Relaxed surfaces of Hf3Pt (Pm-3n)

Miller indices refer to the conventional cell with roughly a = 5.4 Å. A slab's termination, or an adsorbate's site, needn't be the most stable one. Unless it was free, the lattice is the bulk crystal's, which may come from another functional.

A (111) slab (48 Hf and 16 Pt atoms), relaxed in r2SCAN:
64
Lattice="7.6076 0 0 0 13.1768 0 0 0 27.4232" pbc="T T F"
Pt 7.553 13.138 7.97
Hf 6.19 2.532 8.247
Hf 6.204 10.642 8.273
Hf 2.783 13.084 8.262
Hf 2.7 3.386 8.472
Hf 7.088 7.004 8.475
Hf 1.816 9.229 8.476
Pt 0.116 4.423 9.195
Pt 3.765 10.903 9.271
Hf 2.138 6.597 9.648
Hf 4.78 4.95 9.67
Hf 4.811 8.172 9.725
Hf 5.587 0.201 9.875
Hf 1.041 1.476 9.955
Hf 0.705 11.482 10.053
Pt 3.781 2.168 10.584
Pt 0.034 8.779 10.563
Hf 1.904 4.44 11.35
Hf 6.678 2.749 11.383
Hf 6.563 6.023 11.426
Hf 2.885 9.25 11.437
Hf 5.657 10.994 11.424
Hf 2.848 12.553 11.429
Pt 3.806 6.592 12.125
Pt 7.589 13.172 12.216
Hf 1.935 2.196 12.918
Hf 4.718 3.804 12.877
Hf 0.93 7.18 12.881
Hf 5.725 8.777 12.926
Hf 4.759 0.535 12.954
Hf 0.979 10.376 13.048
Pt 7.601 4.415 13.674
Pt 3.81 10.958 13.749
Hf 2.825 4.997 14.376
Hf 1.869 0.001 14.505
Hf 6.653 1.661 14.47
Hf 5.687 6.596 14.497
Hf 2.874 8.193 14.542
Hf 6.693 11.569 14.546
Pt 3.823 2.201 15.208
Pt 7.606 8.78 15.298
Hf 0.956 2.82 15.994
Hf 5.754 4.379 15.999
Hf 0.919 6.123 15.987
Hf 4.848 9.35 15.997
Hf 4.733 12.624 16.04
Hf 1.9 10.933 16.073
Pt 0.022 0.028 16.839
Pt 3.77 6.594 16.86
Hf 3.099 3.891 17.371
Hf 2.763 0.72 17.468
Hf 5.824 1.995 17.548
Hf 6.6 7.201 17.698
Hf 1.666 8.776 17.775
Hf 6.631 10.423 17.753
Pt 0.039 4.47 18.152
Pt 3.688 10.95 18.228
Hf 1.988 6.144 18.947
Hf 4.323 8.368 18.948
Hf 1.104 11.987 18.951
Hf 1.02 2.288 19.161
Hf 5.208 4.731 19.15
Hf 5.221 12.841 19.176
Pt 3.859 2.235 19.453

A (111) slab (24 Hf and 8 Pt atoms), relaxed in r2SCAN with the first 12 atoms held:
32
Lattice="7.6076 0 0 3.8038 6.5884 0 0 0 26.6468" pbc="T T F"
Hf 4.755 0.549 11.382
Hf 1.902 2.196 11.382
Hf 4.755 3.843 11.382
Pt 0 0 12.159
Hf 6.657 2.745 12.935
Hf 9.51 4.392 12.935
Hf 6.657 6.039 12.935
Pt 3.804 2.196 13.712
Hf 5.706 0 14.488
Hf 0.951 1.647 14.488
Hf 4.755 4.941 14.488
Pt 7.608 4.392 15.265
Pt 0 0 7.953
Hf 9.04 2.538 8.267
Hf 5.286 4.079 8.267
Hf 8.497 6.56 8.267
Pt 3.804 2.196 9.275
Hf 6.81 1.756 9.884
Hf 10.289 5.02 9.884
Hf 5.723 6.401 9.884
Pt 7.608 4.392 10.479
Hf 2.856 0.527 16.009
Hf 5.723 2.21 16.009
Hf 2.833 3.851 16.009
Pt 0 0 16.878
Hf 8.481 2.827 17.632
Hf 5.815 4.418 17.632
Hf 8.526 5.932 17.632
Pt 3.804 2.196 18.205
Hf 1.874 0.386 18.981
Hf 6.336 1.43 18.981
Hf 3.201 4.772 18.981

A (211) slab (30 Hf and 10 Pt atoms), relaxed in r2SCAN:
40
Lattice="7.6076 0 0 0 9.3174 0 0 0 24.8826" pbc="T T F"
Hf 2.275 3.866 7.599
Hf 5.332 8.525 7.599
Hf 1.67 0.594 7.939
Hf 5.938 5.252 7.939
Pt 7.496 2.992 8.3
Pt 0.112 7.651 8.3
Hf 4.545 2.43 8.675
Hf 3.063 7.089 8.675
Hf 6.603 0.846 9.791
Hf 1.005 5.505 9.791
Pt 3.813 0.009 10.217
Hf 1.892 2.239 10.247
Pt 3.795 4.668 10.217
Hf 5.716 6.897 10.247
Hf 6.64 3.907 10.807
Hf 0.967 8.566 10.807
Hf 4.728 2.359 11.928
Hf 2.88 7.018 11.928
Pt 0 1.553 12.441
Hf 1.926 3.882 12.441
Pt 0 6.212 12.441
Hf 5.682 8.541 12.441
Hf 2.88 0.747 12.954
Hf 4.728 5.405 12.954
Hf 6.64 3.858 14.076
Hf 0.967 8.516 14.076
Hf 5.716 0.867 14.635
Hf 1.892 5.526 14.635
Pt 3.795 3.097 14.666
Pt 3.813 7.755 14.666
Hf 1.005 2.26 15.091
Hf 6.603 6.918 15.091
Hf 3.063 0.676 16.207
Hf 4.545 5.335 16.207
Pt 0.112 0.114 16.583
Pt 7.496 4.773 16.583
Hf 5.938 2.512 16.943
Hf 1.67 7.171 16.943
Hf 2.275 3.898 17.284
Hf 5.332 8.557 17.284

A (321) slab (48 Hf and 16 Pt atoms), relaxed in r2SCAN:
64
Lattice="9.3174 0 0 3.1058 11.6208 0 0 0 25.7828" pbc="T T F"
Hf 3.652 2.102 7.613
Hf 9.01 10.539 7.767
Hf 8.446 4.905 7.957
Hf 2.371 5.677 8.006
Hf 1.099 0.117 8.05
Pt 1.339 3.175 8.104
Hf 6.833 8.573 8.183
Pt 6.07 3.442 8.261
Hf 3.488 8.635 8.886
Hf 9.775 7.635 9.026
Hf 8.458 1.901 9.21
Hf 5.702 6.089 9.151
Pt 11.06 10.789 9.292
Pt 6.335 10.915 9.286
Hf 5.283 1.138 9.707
Hf 3.952 4.023 10.041
Hf 2.239 1.93 10.437
Hf 9.941 4.773 10.4
Pt 3.043 6.581 10.627
Pt 7.802 6.669 10.744
Hf 8.618 9.553 10.656
Hf 7.061 3.697 10.824
Hf 5.414 8.631 10.976
Hf 3.889 11.428 11.152
Hf 6.979 0.615 11.806
Hf 11.625 9.352 11.767
Pt 9.274 2.493 12.209
Hf 7.006 11.21 12.159
Pt 4.655 2.491 12.268
Hf 5.502 5.398 12.348
Hf 10.117 7.238 12.47
Hf 2.241 4.344 12.659
Hf 7.077 8.107 13.124
Hf 8.518 5.213 13.313
Hf 3.815 7.053 13.435
Pt 4.662 9.96 13.515
Hf 2.311 1.241 13.624
Pt 9.361 9.958 13.573
Hf 8.55 0.215 13.976
Hf 7.01 3.099 14.016
Hf 5.429 1.023 14.631
Hf 3.904 3.82 14.807
Pt 10.832 5.782 15.039
Hf 11.573 8.754 14.959
Hf 10.017 2.898 15.126
Pt 6.274 5.87 15.156
Hf 7.078 10.521 15.346
Hf 8.694 7.678 15.383
Hf 5.365 8.428 15.742
Hf 4.034 11.313 16.076
Pt 2.983 1.536 16.497
Pt 7.574 1.662 16.491
Hf 3.616 6.362 16.632
Hf 10.177 10.55 16.573
Hf 8.86 4.816 16.756
Hf 5.829 3.816 16.897
Pt 3.247 9.009 17.521
Hf 2.485 3.877 17.6
Hf 5.113 0.713 17.733
Pt 7.978 9.276 17.679
Hf 6.946 6.774 17.776
Hf 10.189 7.546 17.826
Hf 9.625 1.912 18.016
Hf 5.665 10.349 18.17

A (221) slab (72 Hf and 24 Pt atoms), relaxed in r2SCAN:
96
Lattice="12.0287 0 0 -4.8115 14.4345 0 0 0 25.7588" pbc="T T F"
Hf 6.957 0.407 7.586
Hf 1.788 1.119 7.796
Pt 4.633 1.669 7.874
Hf -3.695 12.423 8.041
Hf 3.891 4.287 8.144
Hf -1.683 5.312 8.207
Hf 10.633 1.063 8.336
Hf 7.922 8.175 8.455
Hf 1.403 11.846 8.562
Pt 5.95 6.08 8.719
Pt 3.821 13.152 8.653
Hf 0.781 6.636 8.875
Hf -1.176 13.601 8.853
Hf 6.831 3.107 9.12
Hf 4.616 10.452 9.091
Hf 0.757 3.382 9.171
Hf -1.492 10.225 9.254
Pt 9.579 3.19 9.476
Pt 7.28 10.49 9.48
Hf 3.461 6.936 9.782
Pt -1.382 7.591 10.109
Hf 6.168 13.199 10.12
Pt 1.238 0.361 10.242
Hf 3.547 2.336 10.218
Hf 8.266 5.966 10.236
Hf 1.477 9.53 10.181
Hf 5.842 0.088 10.259
Hf 8.448 0.727 10.538
Hf 5.824 8.034 10.778
Hf 5.409 4.712 11.033
Hf -0.654 4.74 11.09
Pt 2.355 4.797 11.066
Hf -2.895 12.009 11.071
Pt 0.075 12.002 11.11
Hf 3.194 11.953 11.147
Hf 10.848 1.534 11.539
Hf 8.373 8.875 11.498
Hf 8.348 3.783 11.95
Hf 1.148 7.478 11.947
Pt 3.607 9.24 11.991
Hf 6.056 11.075 11.967
Hf 3.525 0.233 12.101
Pt 5.992 2.082 12.056
Hf 1.209 2.379 12.4
Hf -1.194 9.614 12.409
Hf -1.88 6.5 12.755
Hf 4.182 6.404 12.87
Pt 7.147 6.436 12.888
Hf -4.182 13.644 12.889
Pt 4.882 13.612 12.871
Hf 1.88 13.548 13.003
Hf 3.602 3.234 13.359
Hf 1.194 10.434 13.35
Pt 10.848 3.532 13.703
Hf 1.286 5.381 13.657
Hf 8.492 1.83 13.809
Hf 5.973 8.973 13.792
Pt 8.422 10.808 13.768
Hf -1.148 12.569 13.812
Hf 5.992 4.08 14.22
Hf 3.656 11.173 14.26
Pt -0.075 8.046 14.648
Hf 8.835 8.095 14.611
Pt 2.457 0.816 14.693
Hf 5.466 0.873 14.668
Hf 11.431 0.901 14.726
Hf 2.895 8.039 14.688
Hf 6.205 12.014 14.981
Hf 8.392 4.887 15.221
Hf 1.264 3.278 15.54
Pt 3.574 5.253 15.517
Hf -1.031 5.525 15.499
Hf 3.763 14.082 15.522
Hf 5.86 6.848 15.638
Hf -1.477 10.518 15.578
Pt 1.382 12.457 15.649
Hf -3.461 13.111 15.976
Pt 7.261 2.423 16.283
Pt 4.748 9.558 16.279
Hf 1.492 9.823 16.505
Hf 4.054 2.231 16.588
Hf 10.01 2.506 16.639
Hf 7.412 9.596 16.668
Hf 1.176 6.447 16.905
Hf -0.781 13.412 16.883
Pt 6.079 13.968 17.039
Pt 8.208 6.896 17.106
Hf -1.403 8.202 17.197
Hf 4.107 11.873 17.304
Hf 6.207 4.55 17.423
Hf 6.495 0.301 17.551
Hf 0.92 1.327 17.615
Hf 3.695 7.625 17.718
Pt 0.178 3.944 17.885
Hf 3.023 4.495 17.962
Hf 9.883 5.207 18.173

A (210) slab (60 Hf and 20 Pt atoms), relaxed in r2SCAN:
80
Lattice="5.3794 0 0 0 24.0574 0 0 0 27.0287" pbc="T T F"
Pt 0 23.82 7.952
Hf 0 4.998 8.341
Hf 0 17.21 8.313
Hf 2.69 0.612 8.532
Hf 2.69 12.203 8.632
Hf 2.69 6.232 8.747
Pt 2.69 15.822 8.837
Hf 2.69 18.527 8.765
Pt 2.69 3.501 8.892
Hf 1.349 9.385 8.858
Hf 4.03 9.385 8.858
Hf 1.346 21.654 9.025
Hf 4.034 21.654 9.025
Hf 0 14.592 9.247
Hf 0 2.441 9.348
Pt 0 7.097 9.922
Pt 0 19.27 9.955
Hf 0 12.026 10.326
Hf 0 0.052 10.625
Hf 2.69 13.868 10.845
Pt 2.69 10.767 11.002
Hf 2.69 7.635 11.097
Hf 2.69 1.656 11.155
Hf 1.343 4.679 11.222
Hf 4.036 4.679 11.222
Hf 1.343 16.829 11.16
Hf 4.036 16.829 11.16
Hf 2.69 19.782 11.178
Pt 2.69 22.86 11.272
Hf 0 9.656 11.734
Hf 0 21.736 11.932
Pt 0 14.406 12.156
Pt 0 2.35 12.381
Hf 0 7.2 12.843
Hf 0 19.25 12.899
Hf 1.355 12.042 13.34
Hf 4.024 12.042 13.34
Hf 2.69 9.101 13.413
Hf 2.69 14.975 13.434
Pt 2.69 6.014 13.514
Pt 2.69 18.043 13.514
Hf 2.69 2.928 13.615
Hf 2.69 21.111 13.594
Hf 1.355 24.044 13.689
Hf 4.024 24.044 13.689
Hf 0 16.836 14.13
Hf 0 4.829 14.186
Pt 0 9.678 14.648
Pt 0 21.68 14.873
Hf 0 14.35 15.096
Hf 0 2.373 15.294
Hf 1.343 7.349 15.807
Hf 4.036 7.349 15.807
Pt 2.69 13.226 15.757
Hf 2.69 4.394 15.932
Hf 2.69 10.373 15.874
Hf 2.69 16.304 15.851
Hf 1.343 19.258 15.869
Hf 4.036 19.258 15.869
Pt 2.69 1.261 16.027
Hf 2.69 22.218 16.183
Hf 0 11.976 16.404
Hf 0 0.003 16.703
Pt 0 4.932 17.107
Pt 0 16.816 17.074
Hf 0 9.588 17.681
Hf 0 21.494 17.781
Hf 1.346 14.433 18.004
Hf 4.034 14.433 18.004
Pt 2.69 8.528 18.137
Hf 1.349 2.643 18.171
Hf 4.03 2.643 18.171
Pt 2.69 20.264 18.192
Hf 2.69 5.797 18.282
Hf 2.69 17.559 18.264
Hf 2.69 23.884 18.397
Hf 2.69 11.417 18.497
Hf 0 7.03 18.688
Hf 0 18.877 18.715
Pt 0 12.266 19.077

A (100) slab (36 Hf and 12 Pt atoms), relaxed in r2SCAN:
48
Lattice="7.6076 0 0 0 7.6076 0 0 0 31.1382" pbc="T T F"
Hf 1.902 1.902 7.573
Pt 0.1 0.1 9.003
Hf 4.742 0.981 8.97
Hf 6.67 2.822 8.97
Pt 3.704 3.704 9.003
Hf 0.981 4.742 8.97
Hf 2.822 6.67 8.97
Hf 5.706 5.706 9.862
Hf 1.902 1.902 10.22
Pt 7.593 3.819 11.546
Pt 3.819 7.593 11.546
Hf 6.615 0.909 11.578
Hf 4.796 2.895 11.578
Hf 2.895 4.796 11.578
Hf 0.909 6.615 11.578
Hf 5.706 5.706 12.792
Hf 1.902 1.902 12.87
Hf 4.743 0.952 14.233
Hf 6.668 2.852 14.233
Pt 3.809 3.809 14.229
Hf 0.952 4.743 14.233
Hf 2.852 6.668 14.233
Pt 7.602 7.602 14.229
Hf 1.902 1.902 15.586
Hf 5.706 5.706 15.552
Pt 3.798 0.005 16.91
Hf 6.656 0.939 16.906
Hf 4.756 2.865 16.906
Pt 0.005 3.798 16.91
Hf 2.865 4.756 16.906
Hf 0.939 6.656 16.906
Hf 1.902 1.902 18.346
Hf 5.706 5.706 18.268
Pt 0.015 0.015 19.593
Hf 4.713 0.992 19.56
Hf 6.698 2.812 19.56
Pt 3.789 3.789 19.593
Hf 0.992 4.713 19.56
Hf 2.812 6.698 19.56
Hf 5.706 5.706 20.918
Hf 1.902 1.902 21.276
Pt 7.508 3.904 22.135
Pt 3.904 7.508 22.135
Hf 6.626 0.938 22.169
Hf 4.785 2.866 22.169
Hf 2.866 4.785 22.169
Hf 0.938 6.626 22.169
Hf 5.706 5.706 23.565

A (110) slab (36 Hf and 12 Pt atoms), relaxed in r2SCAN:
48
Lattice="7.6076 0 0 0 10.7588 0 0 0 26.4114" pbc="T T F"
Hf 5.469 6.585 8.017
Hf 5.469 9.553 8.017
Hf 1.139 0.026 8.549
Hf 1.139 5.353 8.549
Hf 2.637 8.069 8.487
Hf 2.558 2.69 8.607
Pt 7.57 8.069 9.279
Pt 3.662 0.031 9.456
Pt 3.662 5.348 9.456
Pt 0.12 2.69 9.55
Hf 4.816 2.69 10.083
Hf 6.758 0.04 10.407
Hf 6.758 5.339 10.407
Hf 4.61 8.069 10.499
Hf 1.842 6.715 11.337
Hf 1.842 9.423 11.337
Hf 1.946 1.364 11.404
Hf 1.946 4.016 11.404
Hf 4.741 0.064 12.213
Hf 6.623 2.69 12.209
Hf 4.741 5.316 12.213
Hf 6.662 8.069 12.223
Pt 0 0 13.206
Pt 3.872 2.69 13.187
Pt 0 5.379 13.206
Pt 3.736 8.069 13.225
Hf 0.946 2.69 14.189
Hf 2.866 5.443 14.199
Hf 0.984 8.069 14.202
Hf 2.866 10.695 14.199
Hf 5.662 6.743 15.007
Hf 5.662 9.395 15.007
Hf 5.766 1.336 15.075
Hf 5.766 4.044 15.075
Hf 2.998 2.69 15.913
Hf 0.85 5.42 16.005
Hf 0.85 10.719 16.005
Hf 2.792 8.069 16.328
Pt 7.488 8.069 16.861
Pt 3.946 5.411 16.955
Pt 3.946 10.727 16.955
Pt 0.038 2.69 17.133
Hf 5.049 8.069 17.804
Hf 4.971 2.69 17.925
Hf 6.469 5.406 17.862
Hf 6.469 10.733 17.862
Hf 2.138 1.205 18.395
Hf 2.138 4.174 18.395

A (310) slab (72 Hf and 24 Pt atoms), relaxed in r2SCAN:
96
Lattice="10.7588 0 0 0 17.0112 0 0 0 25.2067" pbc="T T F"
Hf 1.165 14.171 7.863
Hf 4.214 14.171 7.863
Hf 8.069 16.637 8.043
Hf 2.69 16.784 7.975
Hf 0.004 4.917 8.145
Hf 5.375 4.917 8.145
Pt 2.69 3.501 8.508
Pt 8.069 3.529 8.517
Pt 0.046 11.758 8.711
Pt 5.333 11.758 8.711
Hf 5.404 2.189 8.762
Hf 10.734 2.189 8.762
Hf 2.69 6.197 8.757
Hf 8.069 6.21 8.76
Hf 1.325 9.24 9.336
Hf 4.055 9.24 9.336
Hf 6.723 9.337 9.407
Hf 9.415 9.337 9.407
Hf 8.069 12.433 9.427
Hf 2.69 12.169 9.549
Hf 0.013 16.594 9.627
Hf 5.367 16.594 9.627
Pt 5.384 6.786 10.018
Pt 10.754 6.786 10.018
Pt 2.69 15.195 10.136
Pt 8.069 15.193 10.18
Hf 2.69 1.342 10.294
Hf 8.069 1.311 10.26
Hf 5.424 14.061 10.664
Hf 10.714 14.061 10.664
Hf 1.341 4.211 10.906
Hf 4.039 4.211 10.906
Hf 6.731 4.2 10.923
Hf 9.407 4.2 10.923
Hf 2.69 7.171 11.313
Hf 8.069 7.185 11.304
Hf 5.384 11.486 11.369
Hf 10.754 11.486 11.369
Pt 0.007 1.688 11.649
Pt 5.372 1.688 11.649
Pt 2.69 10.175 11.779
Pt 8.069 10.199 11.815
Hf 8.069 13.086 12.209
Hf 2.69 13.22 12.224
Hf 0.01 8.948 12.287
Hf 5.37 8.948 12.287
Hf 6.735 16.147 12.629
Hf 9.403 16.147 12.629
Hf 1.356 16.174 12.578
Hf 4.023 16.174 12.578
Hf 5.389 6.362 12.919
Hf 10.749 6.362 12.919
Hf 8.069 2.09 12.983
Hf 2.69 2.224 12.998
Pt 2.69 5.111 13.392
Pt 8.069 5.135 13.428
Pt 5.387 13.622 13.557
Pt 10.752 13.622 13.557
Hf 0.004 3.824 13.838
Hf 5.375 3.824 13.838
Hf 2.69 8.125 13.903
Hf 8.069 8.139 13.893
Hf 1.352 11.11 14.284
Hf 4.028 11.11 14.284
Hf 6.72 11.099 14.301
Hf 9.418 11.099 14.301
Hf 0.045 1.249 14.542
Hf 5.335 1.249 14.542
Hf 2.69 13.999 14.947
Hf 8.069 13.968 14.913
Pt 2.69 0.117 15.027
Pt 8.069 0.115 15.071
Pt 0.005 8.524 15.189
Pt 5.375 8.524 15.189
Hf 5.392 15.727 15.579
Hf 10.746 15.727 15.579
Hf 8.069 3.141 15.658
Hf 2.69 2.877 15.78
Hf 1.344 5.973 15.8
Hf 4.036 5.973 15.8
Hf 6.704 6.07 15.87
Hf 9.434 6.07 15.87
Hf 2.69 9.101 16.447
Hf 8.069 9.113 16.45
Hf 0.024 13.121 16.445
Hf 5.355 13.121 16.445
Pt 5.425 3.552 16.496
Pt 10.713 3.552 16.496
Pt 2.69 11.781 16.69
Pt 8.069 11.809 16.699
Hf 5.384 10.393 17.062
Hf 10.754 10.393 17.062
Hf 8.069 15.537 17.232
Hf 2.69 15.684 17.164
Hf 6.544 1.139 17.344
Hf 9.594 1.139 17.344
